Relaxed structures: amorphous Hf50Ti31Ta19 oxide

A learned potential made each cell by melting and quenching, and DFT then relaxed it at 0 K.

A cell of the glass, with its volume free (Hf16O67Ta6Ti10), relaxed in r2SCAN+rVV10:
99
Lattice="10.4645 0 0 0 10.4645 0 0 0 10.4645" pbc="T T T"
O 10.185 6.454 0.119
O 7.347 3.27 0.346
O 8.301 0.736 0.387
O 7.529 5.727 0.352
Hf 1.588 10.251 0.393
Ta 4.901 9.744 0.462
O 4.602 3.867 0.602
O 3.392 0.691 0.732
O 5.699 1.162 0.763
Ti 7.115 7.546 0.775
O 2.4 3.129 1.198
O 10.091 3.703 1.259
Ta 1.28 6.887 1.357
O 6.663 9.3 1.446
Ti 4.072 2.289 1.537
Hf 6.243 4.56 1.532
O 0.857 8.698 1.668
O 0.55 0.818 1.866
Ta 7.365 1.028 2.021
O 5.692 6.589 2.013
O 4.207 9.138 2.143
O 8.125 7.396 2.316
O 2.889 6.721 2.391
O 6.044 2.754 2.571
O 0.325 5.959 2.602
O 8.765 10.167 2.71
Hf 0.133 2.636 2.787
O 8.493 2.233 3.022
O 7.496 4.798 3.108
O 3.75 1.74 3.297
Ta 4.457 6.758 3.445
Ta 0.249 9.911 3.367
O 6.369 0.282 3.505
O 2.149 10.018 3.467
O 4.543 4.848 3.607
Hf 9.021 6.017 3.623
Ti 3.935 10.299 3.594
Hf 7.458 8.92 3.653
O 9.854 8.246 3.882
O 1.708 3.329 4.01
O 9.749 4.06 4.149
O 5.438 8.499 4.142
O 10.343 0.962 4.441
Hf 7.15 3.146 4.35
O 3.145 7.677 4.765
Hf 3.694 3.4 4.852
O 7.819 7.176 4.913
O 5.43 2.329 5.236
Ti 0.763 4.376 5.241
O 10.437 6.186 5.319
O 5.26 6.598 5.44
O 3.855 10.121 5.397
O 8.318 9.648 5.483
O 7.595 4.797 5.622
O 2.367 5.299 5.669
O 0.969 8.936 5.756
O 8.267 2.388 5.922
Hf 9.557 7.995 5.942
Ti 1.914 7.074 5.952
Ti 4.693 8.41 6.013
Hf 9.296 0.746 6.318
O 2.934 2.332 6.384
O 4.641 4.379 6.462
Ti 6.705 6.23 6.509
O 5.839 9.815 6.638
O 0.243 3.535 6.746
Hf 4.58 1.05 6.812
O 0.671 0.931 7.023
Hf 8.733 4.028 7.178
O 8.154 7.29 7.346
O 3.048 7.948 7.296
O 0.61 7.207 7.495
O 5.589 7.589 7.656
O 9.581 9.229 7.661
Hf 1.417 9.638 7.726
O 3.141 0.204 7.875
O 7.967 0.605 7.892
O 6.79 4.908 7.939
Hf 7.269 9.182 8
O 5.727 2.23 8.101
Ti 1.731 2.299 8.103
Ti 5.091 4.025 8.065
O 9.399 5.461 8.492
O 3.391 2.924 8.847
O 8.696 2.922 8.788
Ta 9.796 7.394 8.949
O 4.153 5.321 9.006
Hf 3.912 7.267 9.109
O 1.149 3.701 9.223
O 6.037 10.139 9.298
O 1.206 0.952 9.359
Hf 7.172 1.602 9.484
O 0.724 8.756 9.545
O 8.147 8.199 9.733
Ti 2.721 4.167 10.113
O 3.204 8.969 10.081
Hf 9.027 4.397 10.264
O 2.366 6.169 10.335
O 5.403 7.823 10.308

A cell of the glass, with its volume free (Hf16O67Ta6Ti10), relaxed in r2SCAN+rVV10:
99
Lattice="10.4875 0 0 0 10.4875 0 0 0 10.4875" pbc="T T T"
O 4.501 4.849 0.019
O 10.147 8.634 0.054
O 2.057 10.287 0.161
O 5.618 2.338 0.404
O 8.591 2.736 0.352
O 9.641 5.283 0.403
O 7.814 8.731 0.42
Ti 9.179 10.085 0.496
Ti 8.727 6.984 0.78
O 5.198 7.961 0.821
Ta 6.061 9.591 0.838
O 4.349 0.088 0.934
O 1.558 4.37 0.866
O 2.206 8.025 1.244
O 7.462 0.554 1.32
Hf 2.511 2.678 1.373
Ti 10.074 3.753 1.439
Hf 5.523 6.056 1.381
Ta 7.079 2.719 1.618
Ti 1.48 6.17 1.666
O 0.571 2.163 1.81
Ta 2.837 9.69 1.941
O 6.314 4.339 1.973
O 10.204 7.24 2.097
O 7.604 6.764 2.19
O 3.249 6.028 2.355
O 9.601 10.332 2.369
O 8.736 3.563 2.677
O 2.682 1.092 2.792
O 3.58 3.43 2.879
O 0.435 4.938 2.89
O 6.042 9.662 2.927
O 1.29 9.653 3.04
O 3.736 8.671 3.273
O 6.804 2.025 3.373
O 5.408 6.742 3.411
Hf 7.789 0.16 3.466
Hf 0.504 0.997 3.58
Hf 10.396 8.374 3.761
O 8.41 8.734 3.91
O 1.532 7.089 4.067
Ta 3.57 6.679 4.21
Hf 7.327 7.025 4.226
O 9.144 1.494 4.354
Ta 3.268 2.533 4.523
O 1.36 2.551 4.471
Ti 8.318 3.213 4.583
O 7.266 4.999 4.562
Hf 4.999 9.484 4.755
Hf 0.536 5.324 4.887
O 4.167 0.884 4.982
O 2.578 5.067 5.066
O 9.583 6.888 5.169
O 0.263 10.025 5.246
O 6.757 0.151 5.349
O 9.683 3.965 5.33
O 4.911 3.242 5.372
O 4.752 5.817 5.601
O 3.672 8.118 5.594
O 6.402 8.183 5.571
Ti 6.146 4.676 6.01
O 7.232 3.002 6.151
Hf 5.748 1.597 6.412
O 2.67 2.938 6.488
Ti 3.268 4.852 6.948
O 4.923 9.936 6.962
O 0.511 5.777 7.051
O 7.211 5.776 7.085
O 8.846 8.981 7.101
Ti 9.85 7.249 7.207
Hf 0.01 10.279 7.192
O 10.283 1.791 7.318
Hf 6.873 9.427 7.435
Ti 4.246 7.96 7.495
O 3.154 6.519 7.636
O 4.911 4.388 7.707
O 7.342 0.974 7.778
O 0.698 8.396 7.848
O 1.939 0.353 8.044
O 4.666 1.779 8.149
Hf 1.631 2.335 8.133
O 5.887 7.784 8.137
O 9.114 4.237 8.298
O 2.24 4.311 8.472
Ti 7.674 5.323 8.745
Hf 8.705 2.288 8.759
O 9.21 6.677 8.796
O 6.852 3.572 9.022
O 3.408 8.783 8.957
Hf 0.412 5.027 9.119
Hf 3.849 0.244 9.308
O 9.46 0.421 9.389
Ta 4.922 3.388 9.43
O 0.298 2.991 9.547
O 5.855 10.079 9.472
Hf 1.544 8.453 9.787
O 3.123 2.244 9.943
O 1.352 6.499 10.161
O 7.117 6.108 10.361

A cell of the glass, with its volume free (Hf16O67Ta6Ti10), relaxed in r2SCAN+rVV10:
99
Lattice="10.74 0 0 0 10.74 0 0 0 10.74" pbc="T T T"
O 10.341 5.797 0.104
Hf 8.424 6.492 0.132
O 6.954 7.929 0.369
O 3.728 1.081 0.585
Ta 3.803 5.366 0.683
Hf 1.027 7.472 0.689
Hf 10.441 0.227 0.889
O 9.63 2.046 0.86
O 10.121 8.802 0.896
O 4.747 9.24 0.963
O 2.089 8.986 1.256
O 6.539 1.997 1.447
O 1.276 0.788 2.019
Hf 5.715 7.812 2.011
Hf 3.25 10.351 1.98
O 4.058 4.161 2.083
O 6.275 5.77 2.133
O 3.941 6.686 2.07
O 8.858 0.036 2.207
Ta 8.252 2.12 2.151
O 8.665 6.926 2.191
O 8.484 4.034 2.316
O 0.923 6.603 2.412
Ti 8.884 8.877 2.581
O 7.051 8.944 3.101
O 0.778 3.39 3.213
O 3.474 1.44 3.271
Ti 8.25 5.488 3.339
Ta 4.885 5.36 3.567
O 4.148 9.601 3.681
Hf 0.897 5.27 3.761
Hf 1.534 1.746 3.903
O 8.221 1.93 4.01
O 5.308 7.274 4.03
O 9.899 8.758 3.972
O 5.426 3.412 4.062
O 2.964 5.34 4.11
O 1.56 10.207 4.236
Ti 4.753 1.739 4.53
O 9.705 5.576 4.475
O 6.105 0.481 4.637
O 6.893 5.294 4.565
Hf 5.925 8.984 4.903
Ti 3.083 9.818 5.288
O 0.204 1.235 5.376
O 2.52 3.215 5.565
Hf 10.692 9.806 5.575
O 8.744 10.503 5.564
Ta 7.681 1.217 5.746
O 4.724 5.335 5.719
O 1.247 5.97 5.711
O 3.405 0.82 5.795
Ti 6.217 4.083 5.85
O 7.335 8.017 5.896
Ti 2.901 5.036 6.058
O 7.782 3.2 6.204
O 4.402 8.903 6.189
O 5.176 2.491 6.271
O 10.467 3.733 6.333
O 1.775 8.986 6.478
Ti 10.428 5.435 6.642
O 9.775 8.338 7.043
O 6.549 0.427 7.123
Ti 3.496 2.338 7.177
Hf 10.692 1.936 7.273
O 8.637 5.7 7.334
O 10.688 10.621 7.504
O 8.704 1.571 7.625
O 3.303 6.567 7.596
Ta 7.98 7.542 7.563
O 3.497 4.121 7.685
O 6.262 4.466 7.694
O 1.804 1.842 7.953
Ti 2.647 8.21 7.962
O 0.675 5.443 8.211
O 6.223 7.072 8.336
Hf 8.096 3.742 8.38
Hf 4.848 5.564 8.543
O 7.258 9.226 8.506
Ta 7.48 0.409 8.808
O 4.099 1.779 8.871
O 10.063 3.35 8.936
O 3.827 9.16 8.871
Hf 10.345 9.245 8.904
O 9.049 7.625 9.332
O 1.252 8.115 9.256
O 7.022 2.305 9.374
Ti 0.518 4.571 9.798
Hf 5.584 8.75 9.773
O 9.062 10.619 9.812
Hf 2.296 1.476 9.911
O 7.748 4.949 9.928
O 0.905 0.048 9.984
O 6.012 0.113 10.023
O 4.75 4.135 10.167
O 4.665 6.736 10.264
O 1.642 3.213 10.421
Hf 5.346 2.106 10.551
O 2.11 5.754 10.709

A cell of the glass, with its volume free (Hf16O67Ta6Ti10), relaxed in r2SCAN+rVV10:
99
Lattice="10.7808 0 0 0 10.7808 0 0 0 10.7808" pbc="T T T"
Hf 0.514 2.19 0.036
O 9.546 1.216 0.114
Ta 3.845 2.516 0.108
O 5.323 8.905 0.196
O 9.778 8.981 0.246
Ta 7.755 0.957 0.464
O 8.616 5.373 0.547
Hf 10.658 5.381 0.505
O 1.841 0.974 0.948
O 5.18 1.129 0.91
O 4.317 6.639 0.868
O 7.36 2.754 1.319
O 10.742 3.545 1.636
O 1.482 5.946 1.61
O 6.339 4.983 1.819
Ti 5.029 8.352 1.846
O 3.947 3.452 1.966
Ti 10.029 9.027 1.968
O 3.512 9.627 1.978
O 7.894 0.183 2.112
O 9.941 6.957 2.101
Ti 4.478 5.339 2.154
O 6.958 7.95 2.18
O 1.054 8.651 2.194
Hf 8 6.248 2.317
O 10.607 0.032 2.527
Ti 4.826 0.452 2.531
Ta 1.83 10.472 2.478
O 3.198 1.151 3.081
Ti 0.938 6.707 3.118
O 4.917 6.899 3.173
O 5.569 9.666 3.209
Hf 7.107 3.252 3.323
O 8.603 4.572 3.3
Ti 10.379 3.595 3.431
O 5.764 1.612 3.626
O 8.966 9.191 3.557
O 9.006 2.197 3.673
O 3.17 5.111 3.655
Ti 9.131 0.329 3.912
Hf 3.069 3.045 3.855
O 0.174 5.306 4.008
O 1.136 2.82 4.089
O 5.594 4.519 4.242
Hf 7.093 8.777 4.213
O 7.976 6.835 4.313
O 2.287 7.511 4.257
O 1.777 10.264 4.329
Hf 3.967 6.651 4.885
O 10.716 7.89 4.902
O 7.425 10.752 4.873
O 10.184 0.308 5.403
O 7.05 2.91 5.437
O 4.155 2.607 5.505
O 5.51 8.034 5.456
Ti 9.236 7.129 5.603
Hf 5.904 1.122 5.712
Hf 1.463 8.902 5.699
O 4.298 10.561 5.709
Ta 5.423 4.067 6.102
O 8.156 8.393 6.316
O 3.74 5.265 6.405
O 3.194 7.88 6.474
O 6.371 5.552 6.718
Ta 4.795 9.181 6.871
O 9.277 5.928 7.023
O 1.575 10.532 7.1
O 6.185 10.474 7.234
Hf 10.394 0.907 7.284
O 5.895 2.64 7.433
O 9.702 2.931 7.368
O 1.042 4.689 7.443
O 8.305 0.944 7.533
O 0.851 7.8 7.459
Hf 2.212 6.28 7.604
Ti 7.746 2.656 7.932
Ti 10.21 4.551 8.14
Hf 7.48 6.438 8.126
O 6.05 8.07 8.143
Hf 7.827 9.703 8.203
O 9.889 9.958 8.172
O 3.778 9.375 8.518
O 8.051 4.506 8.711
O 0.86 1.326 8.947
O 8.601 7.902 8.919
Ta 2.322 10.687 8.873
O 3.194 6.531 9.184
Hf 10.589 8.349 9.265
O 3.568 1.222 9.47
O 0.119 6.353 9.563
O 7.371 2.345 9.659
O 6.335 6.076 9.794
Hf 4.84 7.432 9.772
O 10.46 3.859 9.861
O 1.447 9.454 9.906
O 7.349 10.405 9.953
O 5.07 3.717 10.261
O 2.221 3.374 10.609
Hf 7.042 4.207 10.603

A cell of the glass, with its volume free (Hf16O67Ta6Ti10), relaxed in r2SCAN+rVV10:
99
Lattice="10.5502 0 0 0 10.5502 0 0 0 10.5502" pbc="T T T"
O 6.378 3.386 0.049
O 5.139 0.936 0.425
O 9.066 4.347 0.363
Hf 7.146 1.419 0.519
O 6.854 6.015 0.456
Ta 3.88 7.869 0.561
O 10.43 8.822 0.612
O 0.234 1.401 0.937
Hf 1.535 3.225 1.031
Ti 0.528 6.89 0.962
O 3.495 4.052 1.077
Ti 7.424 4.447 1.245
O 7.52 10.143 1.177
O 2.185 7.722 1.532
Ti 3.815 0.554 1.646
O 1.185 5.246 1.668
Ta 8.716 8.841 1.696
O 4.681 6.684 1.842
O 1.846 10.234 1.993
O 7.895 2.49 2.087
O 4.371 9.248 2.249
O 2.511 1.934 2.321
O 9.704 6.938 2.262
Ti 4.313 4.864 2.435
O 5.986 4.415 2.485
O 0.218 3.167 2.684
O 7.308 7.89 2.735
O 9.584 10.047 2.759
Hf 0.414 1.054 2.873
O 4.785 1.337 2.992
O 8.515 4.828 3.198
Hf 0.177 5.058 3.435
Hf 2.49 8.797 3.401
Ti 5.398 8.062 3.511
Ti 8.428 2.949 3.819
Ti 3.463 2.081 4.029
O 0.635 8.525 3.957
O 3.72 3.951 4.054
O 3.78 7.509 4.125
Hf 8.105 6.616 4.177
O 9.52 1.533 4.361
O 3.122 10.41 4.392
O 1.549 1.809 4.595
O 6.072 6.569 4.604
O 6.968 2.724 4.74
O 5.999 9.253 4.739
O 1.611 5.18 4.77
O 10.013 6.469 4.88
O 9.891 3.751 5.223
O 8.485 8.525 5.222
Ta 10.482 8.676 5.665
O 4.015 1.91 5.81
Ta 0.184 1.972 5.946
O 10.437 10.492 5.993
O 7.862 5.739 6.072
Hf 3.087 4.767 6.156
O 1.938 8.754 6.217
Hf 6.057 2.032 6.342
Ta 7.098 9.427 6.348
O 5.289 4.236 6.43
Hf 3.284 10.452 6.377
O 7.734 0.716 6.477
Hf 10.456 5.33 6.569
Ta 6.045 6.032 6.551
O 4.076 6.519 6.643
O 1.363 3.457 6.77
O 5.428 0.038 6.874
O 1.849 1.001 7.243
O 10.301 7.462 7.203
O 1.717 5.884 7.256
O 6.457 7.88 7.373
O 9.795 2.121 7.643
O 8.552 9.345 7.738
O 6.86 2.836 7.922
Hf 2.553 7.604 7.882
O 3.798 9.234 7.953
O 9.355 4.78 8.111
O 3.486 4.152 8.215
Ti 8.662 0.723 8.333
O 4.394 1.795 8.52
Hf 2.362 2.531 8.462
O 6.173 5.631 8.529
Hf 5.413 3.734 8.853
Hf 9.928 8.403 9.016
O 1.394 8.828 9.041
Hf 4.978 10.432 9.147
O 6.93 0.31 9.186
O 10.097 10.491 9.249
Ti 9.602 3.561 9.364
O 0.905 3.517 9.634
Ti 6.754 7.152 9.64
O 3.358 6.873 9.659
O 8.619 1.978 9.818
O 0.12 6.603 9.855
O 5.548 8.45 10.13
O 8.258 8.013 10.174
O 2.402 1.562 10.272
O 3.369 9.754 10.537
Hf 1.258 10.374 10.506

A cell of the glass, with its volume free (Hf16O67Ta6Ti10), relaxed in r2SCAN+rVV10:
99
Lattice="10.6622 0 0 0 10.6622 0 0 0 10.6622" pbc="T T T"
O 4.98 8.288 0.1
O 4.001 3.493 0.286
O 0.832 7.024 0.259
O 7.64 3.28 0.729
O 2.217 5.159 0.684
Hf 6.964 1.092 0.815
O 10.02 4.532 1.039
O 7.36 9.831 1.02
O 2.333 1.832 1.086
Hf 0.751 0.476 1.174
Ta 4.17 9.605 1.175
O 4.946 0.72 1.639
O 7.13 7.38 1.619
Ti 2.727 3.542 1.655
Hf 7.932 5.424 1.735
O 2.382 9.547 1.736
O 9.764 1.681 1.758
O 5.863 4.754 1.775
Ta 0.617 5.959 1.783
Ti 8.86 8.672 1.795
O 9.516 6.808 2.138
O 10.418 9.532 2.067
O 6.98 1.584 2.814
O 4.908 8.755 2.763
O 3.999 3.188 2.901
O 1.554 4.506 2.868
O 1.605 7.136 3.01
O 8.515 4.189 3.218
O 1.343 0.562 3.393
Ti 5.18 1.741 3.397
Hf 8.787 2.096 3.532
Ta 6.431 7.939 3.517
O 8 8.956 3.505
Ti 5.318 4.748 3.592
O 6.748 6.01 3.69
Hf 1.49 9.136 3.706
O 3.882 5.717 4.037
O 4.833 0.42 4.413
O 10.45 3.096 4.434
Ti 2.051 5.701 4.483
O 10.563 5.821 4.514
O 9.526 0.645 4.57
O 5.664 3.216 4.639
O 10.596 8.607 4.828
Ti 9.358 4.483 4.876
Hf 1.002 1.642 5.058
O 2.78 9.387 5.205
O 8.022 2.992 5.348
O 5.993 8.011 5.285
O 1.965 4.273 5.608
O 2.855 1.893 5.845
O 1.797 6.903 5.869
Hf 9.52 9.914 6.008
O 0.63 0.215 6.3
Hf 4.039 0.29 6.296
Hf 10.372 7.012 6.324
O 8.619 8.046 6.41
O 6.67 5.152 6.49
O 7.572 10.399 6.546
Ta 6.528 3.089 6.622
O 9.304 5.204 6.57
O 5.443 1.561 6.893
Hf 6.659 8.662 7.041
O 4.402 3.949 7.106
O 4.114 6.784 7.071
Hf 2.762 8.347 7.086
O 4.734 9.28 7.175
O 0.791 2.511 7.276
Ta 2.48 3.451 7.252
O 0.584 8.559 7.446
Ti 5.206 5.583 7.643
O 7.849 2.16 7.653
O 2.602 10.355 7.727
O 9.651 10.588 8.083
Ti 7.95 0.515 8.34
Hf 0.978 0.691 8.322
Hf 8.211 5.459 8.273
O 6.718 7.037 8.353
O 6.553 4.077 8.547
O 2.065 4.88 8.471
O 9.799 6.725 8.453
O 2.87 2.087 8.74
O 2.316 7.623 9.027
O 6.968 9.626 8.954
O 9.282 3.962 9.113
O 4.567 5.597 9.544
Hf 0.145 8.195 9.461
Ti 2.74 5.991 9.719
O 8.42 1.264 10.075
O 0.358 1.894 10.119
O 5.701 1.95 10.087
O 0.769 10.08 10.064
Ti 3.806 1.684 10.249
O 3.683 10.568 10.22
Hf 6.929 8 10.275
Hf 5.872 4.103 10.443
O 7.435 5.76 10.379
O 9.014 8.319 10.536
Ta 9.512 2.943 10.6
